Relaxed point defects in AsTeS2 (P1)

Each is one defect in a periodic cell, named by the atoms that it adds and removes. Nearby atoms may have rearranged, and its site needn't be the most stable one. Unless it was free, the lattice is the bulk crystal's, which may come from another functional.

One S vacancy (As16S31Te16), relaxed in r2SCAN+D4:
63
Lattice="-5.4246 11.1886 1.6589 -18.2241 17.8224 12.4034 0.832 17.2299 11.174" pbc="T T T"
S -4.37 9.275 2.036
S -1.53 5.931 2.443
S -6.551 11.496 3.456
Te -1.339 9.028 5.346
Te -5.124 11.199 5.367
Te -5.421 16.806 5.929
Te -10.264 16.962 6.212
Te -6.362 14.464 6.943
Te -11.226 14.633 7.263
Te -11.523 20.035 7.997
S -2.685 15.213 8.197
S -7.797 15.307 8.693
S -7.955 21.001 8.934
S -12.528 15.478 9.116
S -12.976 20.808 9.764
S -5.466 17.397 9.926
S -10.233 17.554 10.355
S -5.763 23.116 10.518
As -2.037 20.687 10.709
As -6.47 20.965 10.687
S -10.728 22.997 10.905
S -14.694 17.713 10.989
S -15.543 23.125 11.147
As -3.685 17.549 11.337
As -11.494 20.928 11.473
As -8.427 17.792 11.735
As -16.285 21.035 11.674
As -6.751 26.379 11.689
As -11.705 26.505 12.037
As -4.095 23.22 12.08
As -8.851 23.223 12.176
S -8.087 21.089 12.284
S -3.544 21.049 12.38
As -16.346 26.62 12.399
As -17.902 18.033 12.462
As -13.796 23.436 12.568
As -20.969 26.819 12.868
S -13.11 21.321 13.042
As -18.464 23.55 12.983
S -8.438 26.59 13.209
S -17.843 21.394 13.295
S -13.214 26.833 13.716
S -5.498 23.373 13.871
S -10.094 23.272 14.076
As -18.35 29.014 14.086
S -17.701 26.868 14.235
S -15.092 23.711 14.406
S -10.398 28.876 14.873
S -15.044 29.299 15.317
Te -19.23 29.352 16.541
Te -8.976 28.387 16.746
Te -13.64 28.541 17.111
Te -13.963 34.289 17.572
Te -18.83 34.981 17.781
Te -14.968 32.055 18.778
Te -19.316 32.531 18.87
Te -15.481 37.265 19.392
Te -20.45 37.572 19.695
S -16.171 33.012 20.632
S -16.929 38.16 21.12
S -21.753 38.665 21.417
S -18.762 35.111 22.114
S -19.38 40.584 22.721

Ge in place of one As atom (As11GeS24Te12, charge -1), loosely relaxed in r2SCAN+rVV10:
48
Lattice="1.1081 -11.8204 -0.385 -6.6301 -5.2028 8.4422 -6.2851 -5.5271 -8.5447" pbc="T T T"
S -6.29 -16.65 -7.322
S -6.722 -10.888 -7.12
Te -4.973 -17.013 -5.363
Te -5.44 -11.165 -5.102
Te -5.966 -13.899 -4.906
Te -6.432 -7.953 -4.8
S -2.585 -14.355 -2.977
S -7.199 -13.851 -2.849
S -3.096 -8.325 -2.829
S -7.727 -7.98 -2.766
S -0.321 -11.899 -2.07
S -9.068 -17.244 -1.965
S -4.831 -11.572 -1.83
S -9.526 -11.202 -1.74
S -0.757 -6.054 -1.75
S -5.442 -5.682 -1.647
As -9.883 -19.341 -1.321
As -5.635 -13.626 -1.206
As -1.566 -8.121 -1.152
As -6.24 -7.746 -1.053
As -10.41 -13.239 -1.045
As -2.062 -2.127 -1.016
Ge -11.409 -22.195 -0.64
As -7.339 -16.909 -0.522
As -11.927 -16.535 -0.386
As -3.067 -11.324 -0.369
As -7.808 -10.938 -0.281
As -3.707 -5.423 -0.189
S -11.479 -18.704 0.192
S -2.572 -13.47 0.186
S -7.251 -13.081 0.318
S -12.007 -12.621 0.386
S -3.176 -7.576 0.381
S -7.876 -7.225 0.463
S -8.743 -16.473 1.201
S -4.495 -10.892 1.355
S -9.227 -10.541 1.447
S -5.111 -5.022 1.55
Te -7.522 -16.774 3.276
Te -3.261 -11.232 3.389
Te -3.772 -13.962 3.51
Te -7.938 -10.826 3.456
Te -3.79 -5.32 3.545
Te -8.422 -13.578 3.596
Te -4.284 -8.049 3.78
Te -9.117 -7.706 3.782
S -5.097 -13.976 5.507
S -5.611 -7.963 5.776

Ge in place of one As atom (As11GeS24Te12, charge +1), loosely relaxed in r2SCAN+rVV10:
48
Lattice="1.1081 -11.8204 -0.385 -6.6301 -5.2028 8.4422 -6.2851 -5.5271 -8.5447" pbc="T T T"
S -4.995 -16.533 -7.452
S -7.013 -11.019 -6.952
Te -5.576 -11.242 -5.03
Te -5.248 -5.607 -5.015
Te -5.79 -13.985 -4.755
Te -6.706 -7.924 -4.83
S -2.349 -14.26 -2.964
S -3.371 -8.088 -2.887
S -8.048 -7.46 -2.885
S -7.182 -13.861 -2.793
S -9.247 -16.966 -1.867
S -4.801 -11.637 -1.807
S -1.047 -5.908 -1.678
S -10.046 -11.282 -1.584
S -5.653 -5.439 -1.631
As -10.065 -19.052 -1.373
As -10.276 -13.683 -1.346
As -1.878 -7.97 -1.161
As -6.519 -7.508 -1.189
As -5.66 -13.629 -1.127
As -1.891 -2.379 -0.943
As -2.884 -11.405 -0.571
As -7.524 -16.718 -0.383
As -7.925 -11.01 -0.407
As -12.244 -16.455 -0.287
Ge -12.042 -11.303 -0.236
As -3.96 -5.276 -0.099
S -11.704 -18.608 0.155
S -2.288 -13.449 0.213
S -3.526 -7.465 0.344
S -7.327 -13.009 0.367
S -8.075 -7.066 0.423
S -11.553 -13.332 0.551
S -4.132 -10.784 1.233
S -8.93 -16.435 1.37
S -8.971 -10.27 1.454
S -5.418 -4.983 1.625
Te -2.918 -11.306 3.228
Te -7.508 -16.693 3.3
Te -7.689 -10.932 3.379
Te -3.966 -13.856 3.451
Te -8.653 -13.503 3.575
Te -4.135 -5.297 3.62
Te -4.215 -8.097 3.695
Te -8.868 -7.634 3.789
S -5.276 -13.616 5.457
S -5.595 -8.419 5.656
S -6.334 -17.455 6.458

Ge in place of one As atom (As11GeS24Te12, atomic moments summing to 0.7 μB), relaxed in r2SCAN+rVV10:
48
Lattice="1.1081 -11.8204 -0.385 -6.6301 -5.2028 8.4422 -6.2851 -5.5271 -8.5447" pbc="T T T"
S -5.5 -16.537 -7.38
S -6.94 -10.958 -6.966
Te -5.579 -11.289 -5.011
Te -5.481 -5.421 -5.037
Te -5.891 -14.043 -4.818
Te -6.56 -7.965 -4.835
S -2.433 -14.405 -2.98
S -7.931 -7.575 -2.888
S -7.158 -14.029 -2.789
S -3.287 -8.134 -2.816
S -9.22 -17.048 -1.904
S -4.794 -11.736 -1.861
S -9.494 -11.403 -1.784
S -0.976 -5.885 -1.666
S -5.597 -5.462 -1.603
As -10.054 -19.113 -1.352
As -10.195 -13.548 -1.174
As -6.431 -7.553 -1.17
As -5.604 -13.75 -1.133
As -1.787 -7.952 -1.111
As -1.941 -2.298 -0.975
As -2.956 -11.42 -0.522
As -7.49 -16.79 -0.431
As -7.749 -11.024 -0.358
Ge -12.165 -10.877 -0.387
As -12.151 -16.408 -0.287
As -3.916 -5.259 -0.062
S -11.646 -18.57 0.187
S -2.396 -13.486 0.216
S -7.193 -13.102 0.384
S -11.73 -12.998 0.401
S -3.44 -7.448 0.386
S -8.038 -7.139 0.4
S -4.276 -10.825 1.242
S -8.901 -16.445 1.311
S -9.108 -10.47 1.381
S -5.373 -4.971 1.654
Te -7.565 -16.719 3.305
Te -3.074 -11.286 3.261
Te -7.823 -10.853 3.382
Te -4.006 -13.884 3.496
Te -8.587 -13.509 3.633
Te -4.03 -5.268 3.633
Te -4.196 -8.052 3.678
Te -8.938 -7.674 3.799
S -5.301 -13.675 5.513
S -5.457 -8.233 5.713
S -6.667 -17.315 6.417

One interstitial H atom (As12HS24Te12, charge +1), relaxed in r2SCAN+rVV10:
49
Lattice="1.1081 -11.8204 -0.385 -6.6301 -5.2028 8.4422 -6.2851 -5.5271 -8.5447" pbc="T T T"
S -6.183 -16.652 -7.309
S -6.859 -10.661 -7.137
Te -5.55 -13.691 -5.581
Te -5.37 -10.935 -5.267
Te -5.958 -5.195 -4.956
Te -6.689 -7.881 -4.824
S -6.859 -13.808 -3.28
H -6.834 -15.165 -3.247
S -2.641 -14.356 -2.902
S -3.238 -8.349 -2.784
S -7.837 -7.898 -2.722
S -0.415 -11.935 -1.884
S -4.802 -11.56 -1.916
S -9.022 -17.12 -1.837
S -0.959 -5.988 -1.754
S -9.509 -11.271 -1.744
S -5.467 -5.685 -1.673
As -5.488 -13.63 -1.308
As -9.858 -19.131 -1.207
As -10.419 -13.262 -1.069
As -1.727 -8.074 -1.102
As -6.225 -7.773 -1.109
As -2.266 -2.171 -0.818
As -7.246 -16.96 -0.374
As -12.144 -16.372 -0.432
As -3.223 -11.226 -0.278
As -7.762 -11.043 -0.295
As -12.601 -10.549 -0.268
As -3.796 -5.357 -0.151
S -7.179 -13.232 0.121
S -11.673 -18.576 0.184
S -2.771 -13.381 0.321
S -12.065 -12.65 0.408
S -3.268 -7.495 0.474
S -7.816 -7.308 0.461
S -8.707 -16.657 1.316
S -4.728 -10.821 1.372
S -9.175 -10.748 1.443
S -5.235 -4.893 1.543
Te -7.443 -16.91 3.352
Te -3.444 -11.133 3.381
Te -7.902 -11.004 3.466
Te -3.944 -5.24 3.542
Te -3.872 -13.887 3.616
Te -8.412 -13.707 3.755
Te -4.464 -7.973 3.758
Te -8.961 -7.82 3.991
S -5.109 -13.849 5.672
S -5.689 -7.925 5.823

One interstitial H atom (As12HS24Te12, charge -1), loosely relaxed in r2SCAN+rVV10:
49
Lattice="1.1081 -11.8204 -0.385 -6.6301 -5.2028 8.4422 -6.2851 -5.5271 -8.5447" pbc="T T T"
S -6.316 -16.739 -7.477
S -6.708 -10.865 -7.091
Te -6.022 -5.186 -5.161
Te -5.413 -11.137 -5.078
Te -6.426 -7.924 -4.967
Te -5.917 -13.859 -4.853
S -7.7 -7.93 -2.929
S -7.2 -13.86 -2.828
S -3.026 -8.562 -2.735
S -2.909 -14.611 -2.282
S -0.568 -12.002 -2.087
As -1.795 -2.455 -2.064
S -8.994 -17.252 -1.971
S -5.331 -5.77 -1.81
S -4.922 -11.575 -1.713
S -0.79 -6.108 -1.703
S -9.503 -11.079 -1.639
As -9.874 -19.273 -1.313
As -6.123 -7.85 -1.279
As -10.342 -13.138 -1.166
As -5.673 -13.63 -1.112
As -1.562 -8.18 -1.018
H -2.934 -14.206 -0.942
As -7.166 -17.019 -0.614
As -11.942 -16.525 -0.379
As -3.677 -5.411 -0.269
As -7.787 -10.924 -0.13
As -3.385 -11.217 -0.008
S -12.151 -12.733 0.192
S -11.393 -18.619 0.298
S -7.697 -7.343 0.303
S -7.342 -13.102 0.374
S -3.249 -7.6 0.409
S -3.036 -13.242 0.794
S -8.514 -16.643 1.176
S -5.148 -4.841 1.389
S -9.288 -10.589 1.537
S -4.941 -10.467 1.509
Te -7.203 -16.642 3.197
Te -4.122 -13.687 3.346
Te -3.776 -4.907 3.373
Te -3.714 -10.936 3.517
Te -7.988 -10.788 3.556
Te -4.004 -7.65 3.627
Te -8.396 -13.637 3.684
Te -8.648 -7.663 3.739
S -5.152 -13.96 5.644
S -5.421 -7.722 5.565
As -6.456 -5.094 8.102

One interstitial H atom (As12HS24Te12, atomic moments summing to 0.6 μB), loosely relaxed in r2SCAN+rVV10:
49
Lattice="1.1081 -11.8204 -0.385 -6.6301 -5.2028 8.4422 -6.2851 -5.5271 -8.5447" pbc="T T T"
S -6.291 -16.786 -7.283
S -6.898 -10.829 -7.111
Te -5.4 -13.73 -5.623
Te -4.934 -16.794 -5.287
Te -5.483 -10.787 -5.147
Te -6.609 -7.921 -4.908
S -6.725 -13.895 -3.289
H -6.555 -15.251 -3.242
S -2.653 -14.339 -2.878
S -3.219 -8.379 -2.763
S -7.785 -7.994 -2.809
S -8.981 -17.141 -1.909
S -0.411 -11.912 -1.878
S -4.838 -11.547 -1.87
S -9.517 -11.263 -1.756
S -0.942 -5.996 -1.723
S -5.48 -5.656 -1.704
As -9.82 -19.172 -1.31
As -5.506 -13.63 -1.263
As -6.227 -7.779 -1.176
As -10.426 -13.26 -1.086
As -1.732 -8.061 -1.051
As -2.28 -2.132 -0.782
As -7.244 -16.978 -0.407
As -12.127 -16.418 -0.37
As -7.789 -11.033 -0.28
As -3.253 -11.176 -0.247
As -12.641 -10.54 -0.183
As -3.83 -5.326 -0.153
S -11.581 -18.659 0.147
S -7.226 -13.219 0.157
S -2.794 -13.333 0.348
S -12.057 -12.676 0.406
S -7.801 -7.322 0.429
S -3.337 -7.47 0.466
S -8.713 -16.683 1.29
S -4.759 -10.764 1.402
S -9.22 -10.722 1.447
S -5.273 -4.857 1.549
Te -7.412 -16.948 3.302
Te -3.476 -11.066 3.421
Te -7.92 -11.034 3.45
Te -3.89 -13.837 3.533
Te -3.967 -5.174 3.547
Te -4.51 -7.917 3.746
Te -8.407 -13.734 3.762
Te -8.94 -7.838 4.039
S -5.102 -13.865 5.611
S -5.713 -7.883 5.824

One interstitial Ag atom (AgAs12S24Te12, charge +1), loosely relaxed in r2SCAN+rVV10:
49
Lattice="1.1081 -11.8204 -0.385 -6.6301 -5.2028 8.4422 -6.2851 -5.5271 -8.5447" pbc="T T T"
S -6.317 -16.811 -7.216
S -6.61 -10.969 -7.164
Te -5.328 -11.406 -5.172
Te -6.094 -5.333 -4.851
Te -6.183 -14.047 -4.789
Te -6.428 -8.067 -4.729
S -2.597 -13.978 -3.056
S -7.488 -13.748 -2.8
S -3.069 -8.459 -2.805
S -7.694 -8.085 -2.691
S -8.946 -17.185 -1.952
S -0.294 -11.807 -1.862
S -5.105 -11.478 -1.816
S -9.752 -11.103 -1.745
S -5.334 -5.759 -1.73
As -9.662 -19.305 -1.458
As -10.498 -13.202 -1.173
As -5.943 -13.494 -1.129
As -1.539 -8.21 -1.134
As -6.125 -7.804 -1.056
As -2.241 -2.043 -0.922
As -7.098 -16.906 -0.62
As -11.888 -16.622 -0.492
As -3.346 -11.202 -0.367
As -3.58 -5.449 -0.295
As -8.069 -10.764 -0.235
As -12.596 -10.534 -0.09
S -11.396 -18.839 0.03
S -2.817 -13.364 0.15
S -7.55 -12.893 0.383
S -12.099 -12.719 0.386
S -3.097 -7.562 0.405
S -7.732 -7.177 0.477
S -8.359 -16.264 1.209
S -4.734 -10.817 1.382
S -4.938 -4.863 1.432
S -9.509 -10.356 1.488
Ag -9.99 -18.321 2.035
Te -7.086 -16.539 3.252
Te -3.603 -13.889 3.403
Te -3.375 -11.116 3.351
Te -8.177 -10.709 3.456
Te -3.737 -5.304 3.462
Te -8.466 -13.484 3.586
Te -4.533 -7.962 3.661
Te -8.952 -7.434 3.799
S -4.9 -14.01 5.432
S -5.774 -7.858 5.722
S -7.32 -11.377 6.615

One interstitial Ag atom (AgAs12S24Te12, charge -1), loosely relaxed in r2SCAN+rVV10:
49
Lattice="1.1081 -11.8204 -0.385 -6.6301 -5.2028 8.4422 -6.2851 -5.5271 -8.5447" pbc="T T T"
S -5.349 -16.794 -7.694
S -5.694 -8.392 -7.648
S -7.114 -11.588 -6.955
Ag -3.633 -13.65 -6.459
Te -6.913 -8.044 -5.184
Te -5.641 -5.588 -5.151
Te -5.695 -14.559 -4.869
Te -5.782 -11.722 -4.934
S -2.434 -14.352 -3.118
S -8.205 -7.383 -3.046
S -3.55 -8.289 -2.724
S -7.548 -14.039 -2.286
As -9.996 -18.978 -1.773
S -9.233 -16.83 -1.783
S -4.911 -11.715 -1.848
S -8.628 -10.917 -1.712
S -5.858 -5.351 -1.685
S -1.218 -6.013 -1.591
As -6.715 -7.488 -1.412
As -9.246 -13.061 -1.116
As -1.957 -2.577 -1.053
As -5.744 -13.663 -0.956
As -2.806 -11.568 -0.903
As -2.131 -8 -0.931
As -7.504 -16.762 -0.309
As -12.323 -16.62 -0.255
S -11.652 -18.837 -0.191
As -11.983 -11.678 -0.213
As -4.22 -5.178 -0.113
S -2.429 -13.573 0.045
As -7.346 -10.607 0.139
S -3.906 -7.372 0.372
S -8.194 -7.164 0.368
S -6.824 -12.752 0.825
S -3.547 -10.461 0.986
S -8.909 -16.402 1.484
S -9.137 -10.453 1.516
S -5.603 -4.862 1.691
Te -2.306 -11.233 2.9
Te -3.853 -13.508 3.135
Te -7.511 -16.596 3.479
Te -4.009 -5.003 3.509
Te -3.706 -7.758 3.622
Te -8.881 -13.536 3.693
Te -8.118 -10.837 3.671
Te -8.903 -7.592 3.663
S -5.187 -13.061 5.101
S -4.53 -8.054 5.882
S -7.451 -5.949 6.753

One interstitial Ag atom (AgAs12S24Te12, atomic moments summing to 0.6 μB), loosely relaxed in r2SCAN+rVV10:
49
Lattice="1.1081 -11.8204 -0.385 -6.6301 -5.2028 8.4422 -6.2851 -5.5271 -8.5447" pbc="T T T"
S -6.29 -16.819 -7.222
S -6.589 -11.015 -7.155
Te -5.296 -11.47 -5.17
Te -6.057 -5.391 -4.873
Te -6.194 -14.071 -4.746
Te -6.42 -8.113 -4.715
S -2.633 -14.086 -3.039
S -7.488 -13.726 -2.766
S -3.036 -8.518 -2.842
S -7.7 -8.119 -2.681
S -8.899 -17.19 -1.962
S -0.3 -11.822 -1.908
S -5.119 -11.469 -1.788
S -9.726 -11.104 -1.734
S -5.363 -5.79 -1.732
As -9.623 -19.299 -1.461
As -10.493 -13.201 -1.184
As -1.555 -8.23 -1.157
As -5.942 -13.479 -1.071
As -6.154 -7.824 -1.012
As -2.27 -2.054 -0.946
As -7.113 -16.887 -0.548
As -11.878 -16.636 -0.509
As -3.342 -11.195 -0.361
As -3.593 -5.454 -0.328
As -8.109 -10.749 -0.15
As -12.609 -10.553 -0.138
S -11.367 -18.838 0.015
S -2.821 -13.357 0.156
S -7.562 -12.902 0.421
S -12.117 -12.739 0.354
S -3.118 -7.573 0.377
S -7.74 -7.191 0.516
S -8.458 -16.285 1.18
S -4.713 -10.811 1.407
S -4.953 -4.865 1.405
S -9.648 -10.408 1.467
Ag -9.922 -18.413 2.022
Te -7.027 -16.214 3.149
Te -3.561 -13.851 3.389
Te -3.323 -11.087 3.361
Te -3.731 -5.267 3.429
Te -8.402 -10.512 3.546
Te -8.37 -13.445 3.577
Te -4.481 -7.932 3.658
Te -8.944 -7.483 3.828
S -4.856 -13.986 5.414
S -5.753 -7.814 5.692
S -7.313 -11.388 6.604

One interstitial Ag atom (AgAs12S24Te12, charge +3), loosely relaxed in r2SCAN+rVV10:
49
Lattice="1.1081 -11.8204 -0.385 -6.6301 -5.2028 8.4422 -6.2851 -5.5271 -8.5447" pbc="T T T"
S -5.553 -13.348 -8.293
S -5.488 -16.561 -7.374
Te -5.753 -10.507 -5.401
Te -5.565 -5.43 -4.954
Te -5.282 -13.215 -4.904
Te -7.541 -7.413 -4.863
Ag -3.093 -11.891 -3.595
S -3.701 -7.923 -3.162
S -2.15 -14.552 -3.01
S -6.548 -13.638 -2.918
S -8.165 -7.842 -2.604
S -9.383 -11.718 -1.917
S -1.299 -5.91 -1.91
S -9.551 -17.065 -1.73
S -5.847 -5.451 -1.564
S -4.281 -11.435 -1.471
As -2.162 -7.986 -1.478
As -10.387 -19.1 -1.144
As -5.136 -13.578 -1.132
As -10.18 -13.646 -1.027
As -6.542 -7.522 -0.973
As -1.637 -2.479 -1.016
As -7.551 -11.195 -0.643
As -7.703 -16.769 -0.395
As -12.034 -10.81 -0.378
As -2.271 -11.482 -0.291
As 0.314 -5.661 -0.325
As -4.051 -5.306 -0.115
S -2.026 -13.653 0.248
S -3.577 -7.505 0.242
S -6.842 -13.133 0.297
S -11.677 -12.836 0.515
S -8.246 -7.098 0.483
S -8.759 -10.385 1.121
S -9.054 -16.524 1.406
S -1.115 -5.231 1.428
S -3.425 -10.751 1.566
S -5.424 -5.115 1.704
Te -7.679 -11.021 3.17
Te -7.545 -16.796 3.281
Te -8.865 -13.503 3.406
Te -4.07 -14.025 3.631
Te -2.592 -11.588 3.613
Te -8.715 -7.822 3.693
Te -4.085 -5.538 3.662
Te -4.402 -8.327 3.768
S -5.451 -13.702 5.545
S -5.488 -8.457 5.881
S -6.452 -17.435 6.396

One interstitial Cu atom (As12CuS24Te12, charge +1), loosely relaxed in r2SCAN+rVV10:
49
Lattice="1.1081 -11.8204 -0.385 -6.6301 -5.2028 8.4422 -6.2851 -5.5271 -8.5447" pbc="T T T"
S -6.228 -16.934 -7.273
S -6.516 -11.112 -7.098
Te -5.125 -11.652 -5.188
Te -6.032 -5.581 -4.926
Te -6.066 -14.217 -4.694
Te -6.485 -8.278 -4.636
S -2.673 -13.981 -3.091
S -3.018 -8.418 -2.793
S -7.39 -13.804 -2.745
S -7.789 -8.157 -2.624
S -8.842 -17.156 -1.963
S -0.241 -11.848 -1.968
S -9.692 -11.146 -1.783
S -5.089 -11.502 -1.745
S -5.446 -5.831 -1.711
As -9.544 -19.297 -1.491
As -10.439 -13.268 -1.274
As -1.485 -8.215 -1.121
As -2.197 -2.099 -1.082
As -5.89 -13.515 -1.035
As -6.225 -7.859 -0.979
As -7.095 -16.874 -0.524
As -11.804 -16.658 -0.447
As -3.259 -11.273 -0.386
As -3.648 -5.499 -0.335
As -8.063 -10.79 -0.22
As -12.524 -10.637 -0.175
S -11.15 -18.837 0.131
S -2.685 -13.446 0.091
S -12.059 -12.819 0.278
S -7.563 -12.92 0.407
S -3.11 -7.605 0.369
S -7.796 -7.165 0.572
S -8.475 -16.24 1.231
S -4.605 -10.936 1.396
S -4.966 -4.939 1.423
S -9.513 -10.368 1.494
Cu -9.896 -17.989 1.81
Te -8.058 -19.216 3.281
Te -7.237 -16.503 3.344
Te -3.188 -11.196 3.322
Te -3.546 -13.941 3.435
Te -3.681 -5.328 3.416
Te -8.166 -10.661 3.468
Te -8.47 -13.443 3.571
Te -4.335 -8.017 3.594
S -4.851 -13.959 5.459
S -5.679 -7.927 5.588
S -7.247 -11.403 6.661

One interstitial Cu atom (As12CuS24Te12, charge +3), loosely relaxed in r2SCAN+rVV10:
49
Lattice="1.1081 -11.8204 -0.385 -6.6301 -5.2028 8.4422 -6.2851 -5.5271 -8.5447" pbc="T T T"
S -5.562 -13.389 -8.356
S -5.37 -16.58 -7.419
Te -5.779 -10.454 -5.39
Te -5.527 -5.534 -4.998
Te -5.093 -13.13 -4.916
Te -7.612 -7.387 -4.874
Cu -3.026 -12.427 -3.559
S -3.793 -7.88 -3.117
S -2.108 -14.565 -3.022
S -6.422 -13.672 -2.984
S -8.24 -7.85 -2.625
S -9.279 -11.794 -1.976
S -1.397 -5.919 -1.86
S -9.54 -17.074 -1.749
S -4.015 -11.507 -1.725
S -5.983 -5.434 -1.547
As -2.291 -7.967 -1.397
As -10.43 -19.116 -1.257
As -5.009 -13.577 -1.204
As -10.086 -13.701 -1.057
As -6.639 -7.52 -0.971
As -1.574 -2.509 -1.016
As -7.474 -11.209 -0.68
As -11.933 -10.874 -0.416
As -7.774 -16.794 -0.312
As -2.153 -11.47 -0.349
As 0.271 -5.698 -0.325
As -4.203 -5.248 -0.086
S -1.937 -13.648 0.234
S -6.665 -13.089 0.269
S -3.731 -7.444 0.294
S -11.601 -12.9 0.478
S -8.338 -7.143 0.507
S -8.696 -10.438 1.1
S -3.474 -10.754 1.403
S -9.19 -16.583 1.452
S -1.132 -5.342 1.462
S -5.58 -5.051 1.73
Te -7.669 -11.106 3.163
Te -7.727 -16.819 3.375
Te -4.149 -13.909 3.526
Te -8.968 -13.531 3.46
Te -2.688 -11.469 3.523
Te -8.698 -7.839 3.64
Te -4.426 -8.252 3.705
Te -4.194 -5.449 3.66
S -5.513 -13.6 5.454
S -5.401 -8.538 5.854
S -6.353 -17.495 6.357

One interstitial Cu atom (As12CuS24Te12, charge -1), relaxed in r2SCAN+rVV10:
49
Lattice="1.1081 -11.8204 -0.385 -6.6301 -5.2028 8.4422 -6.2851 -5.5271 -8.5447" pbc="T T T"
S -5.744 -8.224 -7.845
S -5.262 -16.674 -7.697
Te -5.775 -11.274 -5.194
Te -5.55 -5.7 -5.222
Te -5.233 -13.957 -5.075
Te -7.09 -8.017 -5.113
Cu -3.538 -12.722 -3.523
S -8.299 -7.322 -3.055
S -3.635 -8.27 -2.972
S -2.539 -14.668 -2.795
S -7.276 -14.111 -2.275
S -4.628 -11.677 -1.832
S -8.406 -10.998 -1.803
S -1.428 -5.88 -1.757
S -9.243 -16.875 -1.746
As -10.152 -18.964 -1.648
S -5.968 -5.285 -1.638
As -6.765 -7.429 -1.407
As -8.997 -13.122 -1.16
As -2.285 -7.916 -1.165
As -5.517 -13.644 -0.909
As -1.718 -2.655 -0.87
As -2.542 -11.513 -0.767
As -11.958 -11.504 -0.364
S -11.929 -18.706 -0.253
As -7.656 -16.85 -0.119
As -4.348 -5.142 -0.045
As -7.239 -10.558 0.087
S -2.193 -13.519 0.181
S -3.968 -7.364 0.295
S -8.191 -7.244 0.37
S -6.615 -12.68 0.805
S -3.392 -10.429 1.075
S -9.325 -16.795 1.413
S -9.068 -10.566 1.399
S -0.968 -5.773 1.411
S -5.68 -4.932 1.824
Te -2.267 -11.227 3.047
Te -3.81 -13.496 3.185
Te -3.965 -5.01 3.534
Te -8.31 -16.643 3.612
Te -8.097 -10.637 3.649
Te -10.043 -8.378 3.62
Te -3.54 -7.753 3.621
Te -8.616 -13.749 3.735
S -5.205 -13.075 5.099
S -4.319 -8.085 5.876
S -7.427 -6.059 6.616
As -6.19 -10.987 8.078

One interstitial Cu atom (As12CuS24Te12, atomic moments summing to 0.6 μB), loosely relaxed in r2SCAN+rVV10:
49
Lattice="1.1081 -11.8204 -0.385 -6.6301 -5.2028 8.4422 -6.2851 -5.5271 -8.5447" pbc="T T T"
S -6.209 -16.929 -7.264
S -6.533 -11.118 -7.111
Te -5.125 -11.624 -5.201
Te -6.017 -5.546 -4.902
Te -6.032 -14.195 -4.681
Te -6.464 -8.251 -4.636
S -2.727 -14.01 -3.059
S -2.924 -8.467 -2.859
S -7.395 -13.81 -2.748
S -7.772 -8.187 -2.625
S -8.806 -17.181 -1.952
S -0.221 -11.822 -1.977
S -9.679 -11.159 -1.785
S -5.111 -11.48 -1.732
S -5.447 -5.85 -1.709
As -9.531 -19.305 -1.482
As -10.449 -13.273 -1.29
As -1.476 -8.215 -1.144
As -2.215 -2.066 -1.109
As -5.905 -13.507 -1.034
As -6.222 -7.884 -0.965
As -11.809 -16.655 -0.457
As -7.103 -16.89 -0.45
As -3.269 -11.259 -0.391
As -3.636 -5.506 -0.361
As -8.108 -10.792 -0.154
As -12.515 -10.633 -0.169
S -11.174 -18.838 0.106
S -2.693 -13.42 0.097
S -12.07 -12.831 0.259
S -3.112 -7.611 0.345
S -7.568 -12.945 0.417
S -7.766 -7.205 0.598
S -8.51 -16.304 1.254
S -4.601 -10.909 1.41
S -4.941 -4.919 1.407
S -9.614 -10.454 1.494
Cu -9.944 -18.044 1.81
Te -8.238 -19.341 3.245
Te -7.195 -16.358 3.339
Te -3.173 -11.176 3.328
Te -3.532 -13.919 3.416
Te -3.659 -5.324 3.397
Te -8.28 -10.556 3.528
Te -8.206 -13.452 3.586
Te -4.341 -8.001 3.578
S -4.825 -13.942 5.451
S -5.69 -7.905 5.567
S -7.244 -11.388 6.652

One interstitial Cu atom (As12CuS24Te12, charge +2, atomic moments summing to 0.6 μB), relaxed in r2SCAN+rVV10:
49
Lattice="1.1081 -11.8204 -0.385 -6.6301 -5.2028 8.4422 -6.2851 -5.5271 -8.5447" pbc="T T T"
S -5.511 -16.469 -7.207
S -6.719 -11.029 -7.059
Cu -4.172 -14.645 -6.41
Te -6.323 -13.837 -4.981
Te -5.534 -11.137 -4.945
Te -6.787 -8.099 -4.772
Te -5.686 -5.506 -4.739
S -2.813 -14.252 -2.883
S -3.074 -8.298 -2.765
S -7.125 -14.082 -2.741
S -7.921 -8.041 -2.658
S -9.013 -17.099 -2.015
S -0.255 -11.944 -1.952
S -4.933 -11.561 -1.818
S -9.466 -11.327 -1.795
S -0.697 -6.034 -1.683
S -5.599 -5.724 -1.651
As -9.729 -19.208 -1.514
As -10.313 -13.37 -1.206
As -5.574 -13.639 -1.101
As -1.564 -8.087 -1.076
As -6.357 -7.788 -0.988
As -2.185 -2.182 -0.981
As -7.324 -16.838 -0.478
As -3.127 -11.229 -0.405
As -12.347 -10.688 -0.431
As -11.881 -16.48 -0.334
As -3.769 -5.418 -0.284
As -7.817 -11 -0.241
S -11.35 -18.707 0.087
S -2.537 -13.347 0.254
S -11.976 -12.772 0.305
S -7.265 -13.132 0.359
S -3.249 -7.529 0.373
S -7.962 -7.16 0.531
S -8.823 -16.366 1.189
S -4.526 -10.815 1.319
S -9.265 -10.616 1.472
S -5.118 -4.901 1.478
Te -7.72 -16.854 3.24
Te -8.514 -19.606 3.333
Te -3.223 -11.154 3.311
Te -3.791 -13.875 3.404
Te -7.923 -10.901 3.457
Te -3.811 -5.223 3.47
Te -8.45 -13.61 3.632
Te -4.308 -7.966 3.602
S -5.054 -13.87 5.452
S -5.553 -7.999 5.653
